Relaxed structures from a DFT study of GaMe3 adsorbed on bare anatase TiO2(101)

They can include metastable forms and reference structures, such as a clean host or a free molecule. Learned potentials proposed many of the starting structures, and made any amorphous part.

A slab (C3GaH9O96Ti48), relaxed in r2SCAN+rVV10 with the first 36 atoms held:
157
Lattice="11.3252 0 0 0 10.2475 0 0 0 34" pbc="T T F"
O 3.773 1.525 5
O 7.548 1.525 5
O 11.323 1.525 5
O 1.885 6.649 5
O 5.661 6.649 5
O 9.436 6.649 5
O 1.886 3.627 5.66
O 5.661 3.627 5.66
O 9.436 3.627 5.66
O 3.773 8.751 5.66
O 7.548 8.751 5.66
O 11.323 8.751 5.66
Ti 3.774 3.12 5.878
Ti 7.549 3.12 5.878
Ti 11.324 3.12 5.878
Ti 1.886 8.243 5.878
Ti 5.661 8.243 5.878
Ti 9.436 8.243 5.878
Ti 3.773 0.345 6.408
Ti 7.548 0.345 6.408
Ti 11.323 0.345 6.408
O 3.773 5.083 6.402
O 7.548 5.083 6.402
O 11.323 5.083 6.402
Ti 1.885 5.469 6.408
Ti 5.66 5.469 6.408
Ti 9.435 5.469 6.408
O 1.886 10.207 6.402
O 5.661 10.207 6.402
O 9.436 10.207 6.402
O 3.773 2.171 7.378
O 7.549 2.171 7.378
O 11.324 2.171 7.378
O 1.886 7.295 7.378
O 5.661 7.295 7.378
O 9.436 7.295 7.378
O 3.773 10.166 8.448
O 11.323 10.166 8.448
O 1.886 5.038 8.452
O 5.661 5.036 8.456
O 9.435 5.036 8.456
O 7.548 10.167 8.451
Ti 3.773 1.672 9.319
Ti 7.548 1.674 9.316
Ti 11.323 1.672 9.319
Ti 1.886 6.791 9.321
Ti 5.66 6.785 9.322
Ti 9.437 6.785 9.322
O 1.886 2.072 9.37
O 5.662 2.072 9.371
O 9.435 2.072 9.371
O 3.774 7.19 9.37
O 7.548 7.189 9.372
O 11.323 7.19 9.371
O 1.886 8.688 9.935
O 5.661 8.688 9.934
O 9.435 8.688 9.934
O 3.774 3.564 9.953
O 7.548 3.563 9.954
O 11.322 3.564 9.953
Ti 5.661 3.949 10.007
Ti 9.436 3.949 10.007
Ti 1.885 3.951 9.997
Ti 3.774 9.072 9.985
Ti 7.548 9.068 9.985
Ti 11.322 9.072 9.985
O 3.776 0.612 10.84
O 7.548 0.612 10.845
O 11.32 0.612 10.84
O 1.885 5.733 10.844
O 5.66 5.729 10.848
O 9.435 5.729 10.848
O 3.776 8.657 11.948
O 7.548 8.655 11.949
O 11.32 8.656 11.948
O 1.885 3.53 11.967
O 5.664 3.522 11.982
O 9.431 3.522 11.982
Ti 3.773 0.199 12.8
Ti 7.548 0.208 12.788
Ti 11.322 0.199 12.801
Ti 1.885 5.312 12.817
Ti 5.657 5.301 12.821
Ti 9.438 5.301 12.821
O 1.885 0.588 12.852
O 5.662 0.585 12.866
O 9.433 0.585 12.866
O 3.773 5.695 12.86
O 7.547 5.695 12.86
O 11.321 5.696 12.86
O 1.885 7.196 13.421
O 5.66 7.194 13.425
O 9.434 7.194 13.425
O 3.773 2.071 13.45
O 7.548 2.063 13.478
O 11.322 2.071 13.45
Ti 1.885 2.474 13.497
Ti 5.658 2.47 13.531
Ti 9.437 2.47 13.532
Ti 3.774 7.595 13.47
Ti 7.547 7.582 13.462
Ti 11.321 7.594 13.47
O 7.547 9.346 14.33
O 0.002 9.351 14.33
O 3.767 9.351 14.33
O 1.885 4.236 14.358
O 5.663 4.234 14.369
O 9.431 4.234 14.369
O 1.885 1.996 15.438
O 3.774 7.108 15.416
O 7.547 7.108 15.424
O 11.321 7.108 15.416
O 5.634 1.992 15.482
O 9.461 1.992 15.483
Ti 7.547 9.009 16.299
O 1.885 9.341 16.348
O 5.653 9.353 16.343
O 9.44 9.354 16.342
Ti 1.884 3.826 16.405
Ti 5.659 3.82 16.421
Ti 9.434 3.82 16.421
O 3.775 4.215 16.408
O 7.547 4.238 16.411
O 11.319 4.215 16.408
Ti 0 8.952 16.358
Ti 3.768 8.951 16.358
Ti 1.885 1.045 16.939
Ti 3.774 6.177 16.927
Ti 7.548 6.185 16.93
Ti 11.321 6.178 16.928
Ti 5.641 1.04 17.009
Ti 9.453 1.04 17.01
O 7.547 0.554 17.083
O 1.885 5.673 17.15
O 0.012 0.535 17.152
O 3.757 0.534 17.152
O 5.662 5.685 17.162
O 9.432 5.686 17.162
O 1.885 2.649 17.809
O 5.667 2.668 17.839
O 9.426 2.668 17.84
O 0 7.787 17.782
O 3.767 7.787 17.782
O 7.547 7.835 17.792
H 5.152 9.371 18.98
H 9.934 9.388 18.963
H 6.146 0.601 19.35
H 8.933 0.611 19.348
C 5.895 9.818 19.642
C 9.195 9.829 19.633
Ga 7.548 8.717 19.735
H 6.669 6.397 20.389
H 8.445 6.401 20.378
H 5.407 9.915 20.615
H 9.691 9.924 20.602
C 7.557 6.977 20.653
H 7.564 7.086 21.739

A slab (C3GaH9O96Ti48), relaxed in r2SCAN+rVV10 with the first 36 atoms held:
157
Lattice="11.3252 0 0 0 10.2475 0 0 0 34" pbc="T T F"
O 3.773 1.525 5
O 7.548 1.525 5
O 11.323 1.525 5
O 1.885 6.649 5
O 5.661 6.649 5
O 9.436 6.649 5
O 1.886 3.627 5.66
O 5.661 3.627 5.66
O 9.436 3.627 5.66
O 3.773 8.751 5.66
O 7.548 8.751 5.66
O 11.323 8.751 5.66
Ti 3.774 3.12 5.878
Ti 7.549 3.12 5.878
Ti 11.324 3.12 5.878
Ti 1.886 8.243 5.878
Ti 5.661 8.243 5.878
Ti 9.436 8.243 5.878
Ti 3.773 0.345 6.408
Ti 7.548 0.345 6.408
Ti 11.323 0.345 6.408
O 3.773 5.083 6.402
O 7.548 5.083 6.402
O 11.323 5.083 6.402
Ti 1.885 5.469 6.408
Ti 5.66 5.469 6.408
Ti 9.435 5.469 6.408
O 1.886 10.207 6.402
O 5.661 10.207 6.402
O 9.436 10.207 6.402
O 3.773 2.171 7.378
O 7.549 2.171 7.378
O 11.324 2.171 7.378
O 1.886 7.295 7.378
O 5.661 7.295 7.378
O 9.436 7.295 7.378
O 5.661 5.043 8.448
O 9.436 5.043 8.448
O 1.886 5.044 8.451
O -0.001 10.16 8.457
O 3.773 10.16 8.457
O 7.548 10.162 8.453
Ti 3.774 1.662 9.321
Ti 7.548 1.667 9.321
Ti 11.323 1.661 9.321
Ti 1.886 6.798 9.317
Ti 5.66 6.797 9.319
Ti 9.436 6.797 9.319
O 1.886 2.066 9.372
O 5.66 2.067 9.37
O 9.437 2.067 9.37
O -0.001 7.196 9.371
O 3.772 7.196 9.371
O 7.548 7.197 9.37
O -0.001 3.564 9.934
O 3.773 3.564 9.934
O 7.548 3.565 9.935
Ti 1.886 3.944 9.985
Ti 5.66 3.949 9.985
Ti 9.437 3.949 9.985
O 1.886 8.688 9.954
O 5.66 8.688 9.953
O 9.437 8.688 9.953
Ti 3.773 9.074 10.007
Ti 7.548 9.076 9.997
Ti 11.323 9.074 10.007
O 3.773 0.606 10.848
O 7.548 0.61 10.844
O 11.324 0.606 10.849
O 1.886 5.737 10.845
O 5.658 5.736 10.84
O 9.439 5.736 10.84
O 1.886 3.532 11.949
O 5.658 3.533 11.948
O 9.439 3.534 11.948
O 0.002 8.646 11.983
O 3.769 8.646 11.983
O 7.549 8.655 11.968
Ti 3.776 0.178 12.821
Ti 7.548 0.189 12.817
Ti 11.321 0.178 12.821
Ti 1.886 5.333 12.788
Ti 5.66 5.324 12.801
Ti 9.437 5.324 12.8
O 1.886 0.572 12.861
O 5.66 0.573 12.86
O 9.437 0.573 12.86
O 0 5.71 12.866
O 3.771 5.71 12.866
O 7.548 5.713 12.852
O 3.773 2.071 13.426
O 7.548 2.074 13.421
O 11.324 2.071 13.425
Ti 1.886 2.459 13.462
Ti 5.66 2.472 13.47
Ti 9.438 2.471 13.47
O 1.886 7.187 13.479
O 5.66 7.195 13.451
O 9.437 7.195 13.452
Ti 3.775 7.595 13.531
Ti 7.548 7.598 13.498
Ti 11.321 7.595 13.533
O 1.886 4.223 14.33
O 5.666 4.229 14.33
O 9.431 4.229 14.33
O 0.002 9.359 14.369
O 3.77 9.358 14.369
O 7.548 9.361 14.358
O 1.886 1.986 15.425
O 5.66 1.985 15.416
O 9.437 1.985 15.416
O 7.548 7.121 15.439
O 3.8 7.117 15.482
O 11.297 7.117 15.484
Ti 1.885 3.886 16.299
O 3.779 4.231 16.343
O 7.548 4.219 16.348
O 11.318 4.231 16.343
Ti 5.665 3.829 16.358
Ti 9.431 3.829 16.358
Ti 3.773 8.945 16.421
Ti 11.323 8.945 16.422
Ti 7.548 8.951 16.406
O 5.658 9.34 16.409
O 9.439 9.34 16.409
O 1.886 9.364 16.412
Ti 1.886 1.063 16.931
Ti 5.659 1.056 16.928
Ti 9.438 1.056 16.928
Ti 7.548 6.171 16.94
Ti 3.792 6.165 17.009
Ti 11.305 6.165 17.011
O 7.548 0.551 17.15
O 1.886 5.679 17.082
O 0 0.563 17.163
O 3.771 0.563 17.162
O 5.676 5.66 17.153
O 9.421 5.66 17.152
O 1.886 2.713 17.794
O 5.665 2.665 17.782
O 9.432 2.665 17.782
O 0.007 7.793 17.841
O 3.765 7.793 17.84
O 7.549 7.775 17.81
H 4.274 4.262 18.968
H 10.824 4.274 18.958
H 0.497 5.744 19.345
H 3.282 5.738 19.349
C 0.236 4.715 19.631
C 3.535 4.707 19.636
Ga 1.883 3.603 19.735
H 0.99 1.29 20.396
H 2.766 1.288 20.4
H 4.029 4.799 20.607
H 11.061 4.809 20.598
C 1.878 1.869 20.663
H 1.875 1.988 21.748

A slab (C3GaH9O96Ti48), relaxed in r2SCAN+rVV10 with the first 36 atoms held:
157
Lattice="11.3252 0 0 0 10.2475 0 0 0 34" pbc="T T F"
O 3.773 1.525 5
O 7.548 1.525 5
O 11.323 1.525 5
O 1.885 6.649 5
O 5.661 6.649 5
O 9.436 6.649 5
O 1.886 3.627 5.66
O 5.661 3.627 5.66
O 9.436 3.627 5.66
O 3.773 8.751 5.66
O 7.548 8.751 5.66
O 11.323 8.751 5.66
Ti 3.774 3.12 5.878
Ti 7.549 3.12 5.878
Ti 11.324 3.12 5.878
Ti 1.886 8.243 5.878
Ti 5.661 8.243 5.878
Ti 9.436 8.243 5.878
Ti 3.773 0.345 6.408
Ti 7.548 0.345 6.408
Ti 11.323 0.345 6.408
O 3.773 5.083 6.402
O 7.548 5.083 6.402
O 11.323 5.083 6.402
Ti 1.885 5.469 6.408
Ti 5.66 5.469 6.408
Ti 9.435 5.469 6.408
O 1.886 10.207 6.402
O 5.661 10.207 6.402
O 9.436 10.207 6.402
O 3.773 2.171 7.378
O 7.549 2.171 7.378
O 11.324 2.171 7.378
O 1.886 7.295 7.378
O 5.661 7.295 7.378
O 9.436 7.295 7.378
O 7.548 10.165 8.449
O 1.886 5.035 8.461
O 5.659 5.039 8.451
O 9.438 5.039 8.451
O 3.773 10.166 8.451
O 11.323 10.166 8.451
Ti -0.001 1.671 9.32
Ti 3.773 1.671 9.32
Ti 7.549 1.672 9.319
Ti 1.886 6.78 9.318
Ti 5.66 6.794 9.321
Ti 9.436 6.794 9.321
O 1.886 2.071 9.373
O 5.661 2.072 9.37
O 9.437 2.071 9.37
O 0 7.19 9.372
O 3.771 7.19 9.372
O 7.548 7.193 9.369
O 7.549 3.565 9.947
O 1.886 8.688 9.936
O 5.66 8.689 9.938
O 9.437 8.689 9.938
O 0 3.564 9.951
O 3.773 3.564 9.952
Ti 1.886 3.942 10.018
Ti 5.66 3.952 9.992
Ti 9.437 3.951 9.992
Ti 0.002 9.072 9.988
Ti 3.769 9.072 9.989
Ti 7.548 9.074 9.987
O 0.005 0.612 10.844
O 3.768 0.612 10.844
O 7.549 0.61 10.84
O 5.661 5.734 10.843
O 9.435 5.734 10.843
O 1.885 5.728 10.852
O 1.887 3.517 11.995
O 5.656 3.531 11.962
O 9.443 3.53 11.961
O 0.001 8.656 11.953
O 3.77 8.656 11.953
O 7.547 8.656 11.954
Ti 0 0.198 12.805
Ti 3.774 0.197 12.806
Ti 7.549 0.195 12.805
Ti 1.885 5.295 12.807
Ti 5.66 5.317 12.813
Ti 9.434 5.317 12.811
O 1.887 0.581 12.88
O 5.66 0.585 12.853
O 9.438 0.584 12.853
O 0 5.697 12.861
O 3.77 5.697 12.86
O 7.547 5.7 12.859
O 7.549 2.075 13.429
O 1.885 7.195 13.431
O 5.66 7.196 13.428
O 9.435 7.196 13.426
O 0 2.066 13.466
O 3.773 2.066 13.466
Ti 5.662 2.474 13.486
Ti 9.436 2.474 13.487
Ti 0.003 7.592 13.473
Ti 3.767 7.592 13.474
Ti 7.547 7.598 13.478
Ti 1.887 2.451 13.567
O 9.433 4.233 14.35
O 3.78 9.349 14.339
O 7.548 9.355 14.341
O 11.318 9.351 14.338
O 1.885 4.237 14.373
O 5.656 4.234 14.352
O 5.685 1.992 15.428
O 9.422 1.989 15.43
O 3.775 7.109 15.422
O 7.548 7.109 15.429
O 11.315 7.112 15.421
O 1.89 1.995 15.522
Ti 1.88 3.831 16.366
Ti 5.657 3.826 16.391
Ti 9.433 3.827 16.389
O 3.771 4.215 16.4
O 7.546 4.219 16.385
O 11.318 4.223 16.387
Ti 7.55 8.938 16.386
Ti 3.782 8.956 16.361
Ti 11.314 8.957 16.36
O 5.667 9.331 16.368
O 9.433 9.335 16.364
O 1.885 9.373 16.357
Ti 5.675 1.044 16.925
Ti 9.427 1.047 16.932
Ti 3.77 6.179 16.933
Ti 7.546 6.167 16.934
Ti 11.321 6.18 16.931
O 3.796 0.548 17.126
Ti 1.888 0.988 17.088
O 1.882 5.677 17.147
O 7.551 0.527 17.165
O 11.304 0.542 17.153
O 5.658 5.668 17.157
O 9.434 5.668 17.16
O 5.67 2.645 17.798
O 9.422 2.651 17.796
O 0.011 7.794 17.785
O 3.763 7.791 17.785
O 7.55 7.773 17.8
O 1.856 2.733 17.858
H 1.652 9.68 18.792
C 2.066 0.185 19.477
H 3.11 10.169 19.64
Ga 1.824 2.224 19.804
H 4.315 2.829 19.817
H 10.595 1.984 20.096
H 11.055 3.68 20.065
C 0.027 2.694 20.427
H 1.511 10.191 20.393
C 3.482 2.996 20.501
H 3.369 4.071 20.657
H 3.734 2.55 21.466
H 0.016 2.726 21.52

A slab (C3GaH9O96Ti48), relaxed in r2SCAN+rVV10 with the first 36 atoms held:
157
Lattice="11.3252 0 0 0 10.2475 0 0 0 34" pbc="T T F"
O 3.773 1.525 5
O 7.548 1.525 5
O 11.323 1.525 5
O 1.885 6.649 5
O 5.661 6.649 5
O 9.436 6.649 5
O 1.886 3.627 5.66
O 5.661 3.627 5.66
O 9.436 3.627 5.66
O 3.773 8.751 5.66
O 7.548 8.751 5.66
O 11.323 8.751 5.66
Ti 3.774 3.12 5.878
Ti 7.549 3.12 5.878
Ti 11.324 3.12 5.878
Ti 1.886 8.243 5.878
Ti 5.661 8.243 5.878
Ti 9.436 8.243 5.878
Ti 3.773 0.345 6.408
Ti 7.548 0.345 6.408
Ti 11.323 0.345 6.408
O 3.773 5.083 6.402
O 7.548 5.083 6.402
O 11.323 5.083 6.402
Ti 1.885 5.469 6.408
Ti 5.66 5.469 6.408
Ti 9.435 5.469 6.408
O 1.886 10.207 6.402
O 5.661 10.207 6.402
O 9.436 10.207 6.402
O 3.773 2.171 7.378
O 7.549 2.171 7.378
O 11.324 2.171 7.378
O 1.886 7.295 7.378
O 5.661 7.295 7.378
O 9.436 7.295 7.378
O 3.774 10.167 8.449
O 11.323 10.167 8.449
O 1.886 5.038 8.453
O 5.661 5.036 8.456
O 9.435 5.036 8.457
O 7.548 10.167 8.451
Ti 3.774 1.673 9.319
Ti 7.548 1.674 9.316
Ti 11.323 1.673 9.319
Ti 1.886 6.791 9.321
Ti 5.66 6.786 9.322
Ti 9.437 6.785 9.322
O 1.886 2.073 9.37
O 5.662 2.072 9.371
O 9.435 2.072 9.371
O 3.774 7.191 9.37
O 7.548 7.19 9.372
O 11.323 7.191 9.37
O 1.886 8.689 9.935
O 5.662 8.688 9.934
O 9.435 8.688 9.934
O 3.774 3.565 9.953
O 7.548 3.564 9.954
O 11.323 3.565 9.953
Ti 5.661 3.95 10.007
Ti 9.436 3.95 10.007
Ti 1.886 3.952 9.997
Ti 3.775 9.073 9.985
Ti 7.549 9.068 9.985
Ti 11.322 9.073 9.985
O 3.777 0.612 10.84
O 7.549 0.613 10.845
O 11.32 0.612 10.84
O 1.886 5.734 10.844
O 5.661 5.73 10.848
O 9.436 5.73 10.848
O 3.777 8.657 11.948
O 7.549 8.656 11.949
O 11.321 8.657 11.948
O 1.886 3.531 11.968
O 5.665 3.522 11.983
O 9.432 3.522 11.983
Ti 3.774 0.2 12.801
Ti 7.549 0.209 12.788
Ti 11.323 0.2 12.8
Ti 1.886 5.313 12.817
Ti 5.658 5.302 12.821
Ti 9.439 5.302 12.821
O 1.886 0.589 12.852
O 5.663 0.586 12.866
O 9.434 0.586 12.866
O 3.775 5.697 12.86
O 7.549 5.696 12.861
O 11.322 5.697 12.86
O 1.886 7.197 13.421
O 5.661 7.195 13.425
O 9.436 7.195 13.426
O 3.774 2.072 13.451
O 7.549 2.064 13.479
O 11.323 2.072 13.451
Ti 1.886 2.475 13.497
Ti 5.659 2.471 13.532
Ti 9.438 2.471 13.532
Ti 3.775 7.596 13.47
Ti 7.549 7.583 13.463
Ti 11.322 7.596 13.47
O 7.549 9.347 14.33
O 0.004 9.353 14.33
O 3.769 9.353 14.33
O 1.886 4.238 14.358
O 5.665 4.235 14.369
O 9.433 4.235 14.369
O 1.886 1.998 15.439
O 3.775 7.109 15.416
O 7.549 7.11 15.425
O 11.323 7.109 15.416
O 5.635 1.994 15.483
O 9.463 1.994 15.483
Ti 7.549 9.01 16.299
O 1.886 9.343 16.348
O 5.655 9.355 16.343
O 9.442 9.355 16.343
Ti 1.886 3.828 16.406
Ti 5.661 3.821 16.421
Ti 9.436 3.821 16.421
O 3.777 4.217 16.409
O 7.549 4.241 16.412
O 11.32 4.217 16.409
Ti 0.003 8.954 16.358
Ti 3.769 8.953 16.358
Ti 1.886 1.047 16.94
Ti 3.775 6.18 16.928
Ti 7.549 6.187 16.931
Ti 11.322 6.18 16.928
Ti 5.643 1.041 17.01
Ti 9.455 1.041 17.01
O 7.549 0.556 17.082
O 1.886 5.675 17.15
O 0.014 0.536 17.153
O 3.759 0.536 17.153
O 5.663 5.687 17.162
O 9.434 5.687 17.162
O 1.886 2.652 17.81
O 5.67 2.67 17.84
O 9.427 2.67 17.84
O 0.003 7.789 17.782
O 3.77 7.789 17.782
O 7.549 7.837 17.793
H 5.158 9.385 18.969
H 9.938 9.391 18.966
H 6.152 0.615 19.345
H 8.942 0.618 19.345
C 5.898 9.832 19.635
C 9.198 9.835 19.634
Ga 7.549 8.727 19.735
H 6.665 6.411 20.395
H 8.441 6.413 20.394
H 5.405 9.927 20.606
H 9.693 9.931 20.604
C 7.552 6.992 20.66
H 7.553 7.109 21.746

A slab (C3GaH9O96Ti48), relaxed in r2SCAN+rVV10 with the first 36 atoms held:
157
Lattice="11.3252 0 0 0 10.2475 0 0 0 34" pbc="T T F"
O 3.773 1.525 5
O 7.548 1.525 5
O 11.323 1.525 5
O 1.885 6.649 5
O 5.661 6.649 5
O 9.436 6.649 5
O 1.886 3.627 5.66
O 5.661 3.627 5.66
O 9.436 3.627 5.66
O 3.773 8.751 5.66
O 7.548 8.751 5.66
O 11.323 8.751 5.66
Ti 3.774 3.12 5.878
Ti 7.549 3.12 5.878
Ti 11.324 3.12 5.878
Ti 1.886 8.243 5.878
Ti 5.661 8.243 5.878
Ti 9.436 8.243 5.878
Ti 3.773 0.345 6.408
Ti 7.548 0.345 6.408
Ti 11.323 0.345 6.408
O 3.773 5.083 6.402
O 7.548 5.083 6.402
O 11.323 5.083 6.402
Ti 1.885 5.469 6.408
Ti 5.66 5.469 6.408
Ti 9.435 5.469 6.408
O 1.886 10.207 6.402
O 5.661 10.207 6.402
O 9.436 10.207 6.402
O 3.773 2.171 7.378
O 7.549 2.171 7.378
O 11.324 2.171 7.378
O 1.886 7.295 7.378
O 5.661 7.295 7.378
O 9.436 7.295 7.378
O 1.886 5.041 8.45
O 9.435 5.041 8.45
O 5.661 5.041 8.451
O 3.774 10.162 8.454
O 7.548 10.162 8.455
O 11.323 10.163 8.451
Ti 3.774 1.665 9.321
Ti 7.548 1.665 9.321
Ti 11.324 1.67 9.321
Ti 1.886 6.794 9.32
Ti 5.661 6.794 9.321
Ti 9.436 6.794 9.32
O 1.887 2.068 9.371
O 5.661 2.067 9.372
O 9.435 2.068 9.371
O 3.774 7.194 9.371
O 7.548 7.194 9.371
O 11.324 7.195 9.369
O 3.774 3.565 9.94
O 7.548 3.564 9.94
O 11.324 3.565 9.939
O 1.886 8.688 9.947
O 5.661 8.687 9.948
O 9.436 8.688 9.947
Ti 1.887 3.95 9.988
Ti 5.661 3.95 9.989
Ti 9.435 3.95 9.988
Ti 3.774 9.072 9.999
Ti 7.548 9.073 10
Ti 11.324 9.075 9.991
O 3.774 0.607 10.847
O 7.547 0.607 10.847
O 11.324 0.61 10.843
O 1.887 5.733 10.842
O 5.662 5.733 10.844
O 9.435 5.733 10.843
O 1.887 3.529 11.955
O 5.661 3.529 11.957
O 9.435 3.529 11.955
O 3.777 8.647 11.971
O 7.546 8.647 11.972
O 11.324 8.653 11.959
Ti 3.774 0.181 12.813
Ti 7.548 0.181 12.815
Ti 11.324 0.189 12.812
Ti 1.887 5.315 12.808
Ti 5.662 5.316 12.81
Ti 9.435 5.315 12.808
O 1.888 0.572 12.861
O 5.661 0.572 12.864
O 9.434 0.572 12.86
O 3.774 5.701 12.861
O 7.549 5.701 12.862
O 11.324 5.702 12.857
O 3.774 2.067 13.433
O 7.548 2.068 13.433
O 11.324 2.069 13.429
O 1.887 7.191 13.442
O 9.436 7.191 13.443
Ti 1.888 2.468 13.477
Ti 5.661 2.468 13.478
Ti 9.434 2.468 13.477
O 5.662 7.187 13.457
Ti 3.774 7.588 13.508
Ti 7.549 7.588 13.51
Ti 11.324 7.594 13.482
O 1.889 4.223 14.343
O 5.661 4.225 14.346
O 9.434 4.223 14.343
O 11.323 9.353 14.349
O 3.777 9.348 14.358
O 7.546 9.348 14.359
O 1.885 1.977 15.425
O 5.661 1.986 15.43
O 9.437 1.977 15.425
O 0 7.109 15.424
O 3.768 7.094 15.458
O 7.555 7.095 15.46
Ti 1.887 3.809 16.378
Ti 5.662 3.819 16.376
Ti 9.438 3.808 16.377
O 0 4.19 16.372
O 3.78 4.216 16.38
O 7.544 4.215 16.38
Ti 3.769 8.934 16.391
Ti 7.551 8.932 16.396
Ti 11.323 8.937 16.392
O 1.883 9.332 16.382
O 5.661 9.321 16.411
O 9.438 9.33 16.386
Ti 1.886 1.036 16.93
Ti 5.661 1.038 16.932
Ti 9.435 1.036 16.93
Ti 0 6.157 16.919
Ti 3.75 6.156 16.984
Ti 7.575 6.154 16.986
O 1.87 5.649 17.139
O 9.455 5.649 17.136
O 3.773 0.536 17.151
O 7.548 0.536 17.152
O 11.324 0.532 17.158
O 5.662 5.696 17.177
O 1.895 2.642 17.795
O 5.661 2.648 17.794
O 9.43 2.642 17.794
O 0 7.756 17.798
O 3.736 7.784 17.814
O 7.581 7.781 17.818
H 3.941 4.127 19.132
H 7.395 4.094 19.127
H 8.283 5.619 19.444
H 5.522 8.577 19.444
H 3.076 5.663 19.465
C 7.384 5.036 19.675
C 3.965 5.064 19.69
Ga 5.683 6.052 19.672
C 5.715 7.912 20.286
H 3.836 4.791 20.744
H 7.511 4.774 20.732
H 6.687 8.169 20.71
H 4.936 8.086 21.031
